Relaxed point defects in ZrSn3O8 (P2/m)

Each is one defect in a periodic cell, named by the atoms that it adds and removes. Nearby atoms may have rearranged, and its site needn't be the most stable one. Unless it was free, the lattice is the bulk crystal's, which may come from another functional.

Zr in place of one O atom (O47Sn18Zr7, charge +3, atomic moments summing to 0.8 μB), loosely relaxed in r2SCAN:
72
Lattice="0.014 0 9.5896 0 9.6316 0 -9.5813 0 4.764" pbc="T T T"
O -0.976 4.706 0.822
O -0.956 8.108 0.86
O -0.808 1.606 1.043
Sn -2.423 4.791 2.303
Sn -2.417 7.993 2.308
Sn -2.283 1.577 2.748
O -6.284 3.168 3.317
O -1.47 3.294 3.335
O -6.264 6.382 3.301
O -1.511 6.384 3.257
O -1.456 9.497 3.329
O -6.24 9.614 3.339
O -3.939 4.723 3.685
O -3.903 7.997 3.723
O -3.628 1.542 4.267
Zr -9.367 3.269 4.657
Sn -4.769 6.352 4.681
Sn -4.88 3.231 4.771
Zr -0.097 6.395 4.835
Sn -4.833 9.497 4.82
O -0.941 1.556 5.551
O -5.753 4.82 5.668
O -5.724 7.901 5.7
O -0.871 8.075 5.746
O -5.602 1.567 5.804
O -0.888 4.723 5.811
O -8.026 3.197 6.137
O -3.32 6.34 6.106
O -8.024 9.597 6.133
O -3.377 3.335 6.178
O -8.173 6.39 6.158
Zr -2.609 1.53 6.532
Sn -2.623 8.102 6.97
Sn -7.17 1.577 7.121
Sn -7.203 4.845 7.118
Sn -7.201 7.939 7.112
Sn -2.423 4.831 7.19
O -1.628 3.006 8.123
O -6.37 3.218 8.09
O -6.247 6.387 8.083
O -1.612 6.514 8.055
O -6.39 9.569 8.112
O -1.608 0.283 8.152
O -4.087 1.561 8.42
O -8.672 1.592 8.493
O -8.662 7.923 8.54
O -3.882 4.747 8.634
O -8.67 4.839 8.56
O -3.919 8.06 8.628
Sn -2.402 1.626 9.47
Zr -9.45 3.24 9.511
Sn -4.987 3.244 9.525
Sn -4.763 6.406 9.509
Zr -0.153 6.419 9.544
Zr -9.409 9.536 9.487
Sn -4.984 9.549 9.546
O -5.715 1.584 10.475
O -5.674 4.834 10.528
O -5.664 7.962 10.559
O -3.231 0.198 10.88
O -3.25 2.987 10.872
O -3.261 6.397 10.911
O -8.022 3.177 10.994
O -8.07 6.406 10.964
O -8.006 9.602 11.001
Sn -7.126 1.572 11.945
Sn -7.156 4.826 11.919
Sn -7.139 7.965 11.95
O -8.63 1.587 13.324
O -8.693 4.872 13.286
O -8.661 7.951 13.319
Zr -9.385 9.545 14.246

Zr in place of one O atom (O47Sn18Zr7, charge +5, atomic moments summing to 0.6 μB), loosely relaxed in r2SCAN:
72
Lattice="0.014 0 9.5896 0 9.6316 0 -9.5813 0 4.764" pbc="T T T"
O -0.964 4.678 0.846
O -0.961 8.117 0.847
O -0.824 1.579 1.021
Sn -2.432 4.792 2.299
Sn -2.416 7.999 2.303
Sn -2.301 1.575 2.718
O -1.525 6.391 3.248
O -6.301 3.146 3.321
O -1.514 3.277 3.335
O -6.252 6.422 3.312
O -1.467 9.512 3.301
O -6.328 9.624 3.286
O -3.943 4.745 3.691
O -3.886 8.059 3.759
O -3.642 1.5 4.258
Zr -9.347 3.26 4.666
Sn -4.747 6.391 4.708
Zr -9.345 9.529 4.683
Sn -4.95 9.537 4.707
Sn -4.9 3.253 4.763
Zr -0.104 6.398 4.817
O -0.958 1.569 5.528
O -5.739 4.848 5.67
O -5.57 1.548 5.806
O -0.908 4.732 5.798
O -5.639 7.975 5.752
O -0.946 8.104 5.758
O -7.987 3.185 6.126
O -7.975 9.593 6.131
O -3.395 3.338 6.154
O -8.12 6.412 6.178
O -3.298 6.383 6.158
Zr -2.627 1.547 6.49
Sn -7.15 1.584 7.139
Sn -7.18 4.844 7.129
Sn -2.43 4.796 7.19
Sn -7.162 7.949 7.151
Sn -2.457 7.993 7.155
O -1.677 0.207 8.064
O -1.642 2.961 8.077
O -6.352 3.221 8.096
O -6.222 6.388 8.095
O -1.571 6.42 8.121
O -6.389 9.584 8.139
O -4.095 1.558 8.43
O -8.68 1.601 8.481
O -8.691 4.854 8.535
O -8.672 7.928 8.546
O -3.874 4.734 8.65
O -3.911 8.078 8.607
Sn -2.393 1.597 9.434
Sn -4.985 3.242 9.545
Zr -9.461 3.255 9.496
Sn -4.758 6.399 9.519
Zr -9.427 9.557 9.458
Zr -0.095 6.398 9.621
Sn -4.987 9.563 9.564
O -5.721 1.591 10.49
O -5.658 4.831 10.55
O -5.656 7.965 10.552
O -3.235 0.195 10.869
O -3.238 2.961 10.864
O -3.264 6.409 10.914
O -8.032 3.214 10.984
O -8.08 6.386 10.956
O -8.032 9.597 10.966
Sn -7.191 1.59 11.897
Sn -7.14 4.838 11.946
Sn -7.179 7.953 11.908
O -8.678 1.574 13.295
O -8.665 4.872 13.321
O -8.678 7.932 13.308

Sn in place of one O atom (O47Sn19Zr6, charge +2), loosely relaxed in r2SCAN:
72
Lattice="0.014 0 9.5896 0 9.6316 0 -9.5813 0 4.764" pbc="T T T"
O -0.899 1.556 0.897
O -0.903 8.08 0.899
O -0.918 4.818 0.958
Sn -2.274 1.696 2.325
Sn -2.276 7.933 2.328
Sn -2.44 4.813 2.389
O -6.372 0.002 3.197
O -1.555 0 3.311
O -1.388 3.263 3.264
O -1.39 6.366 3.267
O -6.273 3.177 3.369
O -6.27 6.452 3.363
Sn -4.471 0.005 3.73
O -3.78 1.914 3.66
O -3.779 7.725 3.667
O -3.859 4.813 3.888
Zr -9.435 0.001 4.74
Zr -9.545 3.25 4.808
Sn -4.802 3.227 4.827
Zr -0.009 3.238 4.822
Zr -9.558 6.387 4.799
Sn -4.805 6.4 4.82
Zr -0.014 6.396 4.828
Zr -0.071 9.63 4.833
O -1.022 1.604 5.748
O -0.986 4.814 5.747
O -1.017 8.029 5.748
O -5.712 4.814 5.768
O -5.699 1.694 5.897
O -5.706 7.931 5.889
O -8.051 0.001 6.304
O -8.099 3.243 6.3
O -3.345 3.17 6.311
O -8.102 6.388 6.293
O -3.351 6.451 6.299
Sn -4.568 9.62 6.358
Sn -7.232 1.661 7.243
Sn -2.461 4.821 7.188
Sn -7.238 7.967 7.24
Sn -2.297 1.678 7.337
Sn -7.136 4.818 7.252
Sn -2.328 7.971 7.321
O -6.056 9.625 7.994
O -1.425 0.005 8.126
O -6.279 3.211 8.22
O -1.46 3.287 8.167
O -6.282 6.421 8.221
O -1.468 6.367 8.156
O -3.924 4.816 8.617
O -8.66 1.578 8.664
O -3.834 1.565 8.729
O -8.632 4.816 8.67
O -8.664 8.052 8.663
O -3.831 8.052 8.76
Sn -4.78 3.224 9.607
Sn -4.785 6.404 9.615
Sn -4.799 9.627 9.687
O -5.732 1.607 10.513
O -5.739 8.023 10.519
O -5.652 4.812 10.594
O -3.227 3.232 10.929
O -3.233 6.393 10.941
O -8.153 0.001 11.019
O -8.092 3.257 11.043
O -8.093 6.373 11.044
O -3.505 0.001 11.316
Sn -7.231 1.644 11.917
Sn -7.233 7.988 11.919
Sn -7.115 4.815 12.025
O -8.636 1.641 13.388
O -8.6 4.818 13.439
O -8.633 7.994 13.392

Sn in place of one O atom (O47Sn19Zr6, charge +4), loosely relaxed in r2SCAN:
72
Lattice="0.014 0 9.5896 0 9.6316 0 -9.5813 0 4.764" pbc="T T T"
Zr -0.029 6.42 0.04
O -0.963 1.603 0.777
O -0.9 4.778 1.008
O -0.9 8.061 1.009
Sn -2.449 1.602 2.083
Sn -2.412 4.818 2.395
Sn -2.411 8.023 2.396
O -1.507 0.137 3.348
O -1.499 3.075 3.343
O -6.249 3.223 3.339
O -6.246 9.616 3.343
O -6.212 6.419 3.372
O -1.547 6.42 3.375
O -3.757 1.606 3.877
O -3.83 4.77 3.869
O -3.829 8.067 3.87
Zr -9.468 3.244 4.775
Sn -4.844 3.235 4.779
Sn -4.715 6.419 4.765
Zr -9.464 9.593 4.776
Sn -4.836 9.601 4.787
Zr -0.156 6.416 4.939
Sn -1.987 1.634 4.96
O -5.666 1.605 5.727
O -0.882 4.628 5.679
O -0.897 8.196 5.689
O -5.593 4.819 5.778
O -5.591 8.016 5.781
O -7.995 6.42 6.147
O -3.178 6.413 6.136
O -3.233 0.154 6.194
O -3.237 3.057 6.187
O -8.04 3.218 6.277
O -8.035 9.618 6.274
Sn -7.095 4.867 7.142
Sn -7.095 7.97 7.148
Sn -7.109 1.602 7.167
Sn -2.384 4.791 7.153
Sn -2.39 8.039 7.155
Sn -2.47 1.596 7.666
O -1.453 3.232 8.136
O -6.159 6.417 8.089
O -1.449 6.414 8.051
O -1.454 9.595 8.144
O -6.384 9.612 8.234
O -6.422 3.228 8.266
O -8.619 5.025 8.537
O -8.62 7.829 8.545
O -8.654 1.593 8.57
O -3.89 4.753 8.577
O -3.885 8.078 8.582
O -4.062 1.606 8.753
Zr -9.165 3.371 9.379
Zr -9.206 9.462 9.394
Sn -4.72 6.418 9.54
Sn -4.908 3.262 9.654
Sn -4.906 9.575 9.65
O -5.708 4.884 10.538
O -5.711 7.956 10.534
O -5.697 1.601 10.603
O -8.031 3.209 11.032
O -3.353 3.254 11.005
O -3.278 6.42 11
O -8.036 9.629 11.031
O -3.353 9.584 11.002
O -8.13 6.419 11.076
Sn -7.136 1.602 12.012
Sn -7.141 4.856 12.003
Sn -7.14 7.984 12.002
O -8.591 1.603 13.411
O -8.63 4.833 13.406
O -8.63 8.004 13.405

Sn in place of one O atom (O47Sn19Zr6, charge +6), loosely relaxed in r2SCAN:
72
Lattice="0.014 0 9.5896 0 9.6316 0 -9.5813 0 4.764" pbc="T T T"
Zr -0.044 6.419 0.097
O -0.96 1.603 0.735
O -0.876 4.73 1.075
O -0.876 8.107 1.078
Sn -2.445 1.604 2.003
Sn -2.441 4.832 2.383
Sn -2.444 8.003 2.379
O -6.338 3.237 3.367
O -6.207 6.419 3.402
O -1.596 6.419 3.384
O -6.335 9.6 3.364
O -1.524 0.238 3.48
O -1.521 2.982 3.47
O -3.949 1.603 3.749
O -3.841 4.74 3.865
O -3.834 8.099 3.869
Sn -2.269 1.615 4.813
Sn -4.928 3.246 4.761
Zr -9.41 3.254 4.765
Sn -4.679 6.419 4.772
Zr -9.409 9.582 4.768
Sn -4.926 9.59 4.759
Zr -0.186 6.418 4.931
O -0.855 4.605 5.67
O -0.86 8.228 5.676
O -5.614 1.601 5.793
O -5.514 4.817 5.842
O -5.51 8.023 5.844
O -3.079 0.264 6.137
O -3.094 2.958 6.13
O -7.949 6.42 6.116
O -3.096 6.416 6.1
O -7.984 3.212 6.257
O -7.985 9.622 6.261
Sn -7.08 4.875 7.139
Sn -7.076 7.961 7.143
Sn -7.115 1.602 7.197
Sn -2.337 4.801 7.163
Sn -2.336 8.028 7.166
Sn -2.455 1.598 7.788
O -1.407 3.229 8.112
O -6.153 6.417 8.093
O -1.45 6.414 8.094
O -1.411 9.598 8.124
O -6.507 3.235 8.334
O -6.494 9.604 8.325
O -3.891 4.72 8.537
O -8.636 5.066 8.49
O -8.632 7.776 8.494
O -3.89 8.117 8.537
O -8.718 1.601 8.585
O -4.132 1.605 8.722
Zr -9.099 3.423 9.353
Zr -9.115 9.411 9.357
Sn -4.708 6.419 9.509
Sn -4.935 3.273 9.664
Sn -4.934 9.567 9.663
O -5.667 1.604 10.643
O -5.684 4.899 10.561
O -5.682 7.94 10.561
O -3.249 6.418 10.944
O -8.036 3.216 11.03
O -3.329 3.265 10.985
O -8.038 9.622 11.028
O -3.329 9.573 10.987
O -8.137 6.418 11.056
Sn -7.153 1.602 11.995
Sn -7.154 4.877 12.003
Sn -7.156 7.96 12
O -8.6 1.601 13.395
O -8.658 4.869 13.407
O -8.659 7.969 13.405

Sn in place of one O atom (O47Sn19Zr6, charge +3, atomic moments summing to 0.8 μB), loosely relaxed in r2SCAN:
72
Lattice="0.014 0 9.5896 0 9.6316 0 -9.5813 0 4.764" pbc="T T T"
O -0.916 1.558 0.884
O -0.917 8.075 0.885
O -0.933 4.817 0.953
Sn -2.257 1.694 2.342
Sn -2.258 7.937 2.343
Sn -2.448 4.815 2.383
O -6.395 0.001 3.241
O -1.539 0 3.307
O -1.4 3.268 3.272
O -1.401 6.363 3.274
O -6.247 3.165 3.358
O -6.246 6.465 3.356
Sn -4.498 0.002 3.681
O -3.731 1.836 3.772
O -3.731 7.799 3.775
O -3.858 4.814 3.894
Zr -9.452 0 4.734
Zr -0.052 0 4.826
Sn -4.806 3.228 4.832
Zr -0.005 3.242 4.824
Zr -9.545 3.251 4.803
Zr -9.549 6.381 4.799
Sn -4.807 6.402 4.829
Zr -0.007 6.391 4.826
O -1.01 1.603 5.747
O -0.991 4.816 5.743
O -1.007 8.031 5.748
O -5.709 1.633 5.835
O -5.71 4.815 5.771
O -5.712 7.995 5.833
O -8.072 0.001 6.298
O -8.09 3.246 6.286
O -3.358 3.165 6.318
O -8.089 6.385 6.282
O -3.36 6.463 6.313
Sn -4.599 9.628 6.449
Sn -7.248 1.661 7.222
Sn -2.466 4.817 7.184
Sn -7.251 7.969 7.221
Sn -2.275 1.701 7.327
Sn -7.13 4.816 7.255
Sn -2.285 7.936 7.321
O -6.074 9.629 8
O -1.463 0.001 8.098
O -6.258 3.193 8.188
O -1.46 3.298 8.169
O -1.462 6.341 8.164
O -6.26 6.439 8.189
O -3.909 4.816 8.634
O -3.851 1.546 8.683
O -8.661 1.585 8.658
O -8.624 4.815 8.666
O -8.662 8.046 8.657
O -3.85 8.079 8.696
Sn -4.782 3.222 9.602
Sn -4.784 6.409 9.606
Sn -4.801 9.63 9.696
O -5.719 1.604 10.53
O -5.722 8.028 10.532
O -5.66 4.815 10.575
O -8.131 0.001 11.013
O -3.268 3.206 10.975
O -8.085 3.264 11.041
O -8.085 6.367 11.042
O -3.271 6.423 10.982
O -3.513 0.001 11.332
Sn -7.241 1.65 11.915
Sn -7.242 7.982 11.916
Sn -7.099 4.815 12.027
O -8.652 1.637 13.375
O -8.583 4.816 13.443
O -8.65 7.995 13.377

Sn in place of one O atom (O47Sn19Zr6, charge +5, atomic moments summing to 0.7 μB), loosely relaxed in r2SCAN:
72
Lattice="0.014 0 9.5896 0 9.6316 0 -9.5813 0 4.764" pbc="T T T"
Zr -0.038 6.419 0.067
O -0.966 1.604 0.758
O -0.884 4.756 1.046
O -0.885 8.083 1.045
Sn -2.456 1.605 2.043
Sn -2.425 4.822 2.39
Sn -2.426 8.019 2.389
O -1.519 0.182 3.402
O -1.516 3.027 3.401
O -6.29 3.229 3.364
O -6.216 6.418 3.398
O -1.575 6.42 3.381
O -6.288 9.609 3.364
O -3.84 1.603 3.815
O -3.837 4.758 3.863
O -3.836 8.078 3.864
Zr -9.441 3.248 4.773
Sn -4.872 3.237 4.774
Sn -4.698 6.418 4.772
Zr -9.44 9.591 4.774
Sn -4.87 9.597 4.775
Sn -2.11 1.607 4.889
Zr -0.173 6.418 4.935
O -0.867 4.615 5.678
O -0.87 8.221 5.679
O -5.637 1.602 5.766
O -5.539 4.813 5.821
O -5.538 8.022 5.823
O -7.967 6.418 6.126
O -3.125 6.416 6.11
O -3.161 0.209 6.153
O -3.163 3 6.152
O -8.006 3.217 6.26
O -8.004 9.619 6.26
Sn -7.086 4.871 7.14
Sn -7.085 7.963 7.141
Sn -7.115 1.603 7.18
Sn -2.361 4.793 7.155
Sn -2.363 8.04 7.155
Sn -2.474 1.602 7.732
O -1.438 3.231 8.13
O -6.164 6.417 8.099
O -1.456 6.417 8.073
O -1.44 9.603 8.131
O -6.475 3.231 8.307
O -6.469 9.607 8.301
O -3.897 4.738 8.549
O -8.632 5.042 8.511
O -8.632 7.799 8.513
O -3.896 8.1 8.55
O -8.7 1.601 8.563
O -4.126 1.604 8.716
Zr -9.133 3.396 9.37
Zr -9.14 9.441 9.374
Sn -4.714 6.419 9.525
Sn -4.926 3.269 9.659
Sn -4.926 9.57 9.658
O -5.67 1.603 10.637
O -5.691 4.893 10.556
O -5.69 7.946 10.557
O -8.027 3.211 11.031
O -3.338 3.263 10.983
O -3.256 6.42 10.967
O -8.025 9.625 11.031
O -3.338 9.578 10.982
O -8.13 6.419 11.065
Sn -7.14 1.603 12.011
Sn -7.146 4.864 12.007
Sn -7.144 7.971 12.008
O -8.599 1.603 13.401
O -8.651 4.85 13.401
O -8.651 7.989 13.401
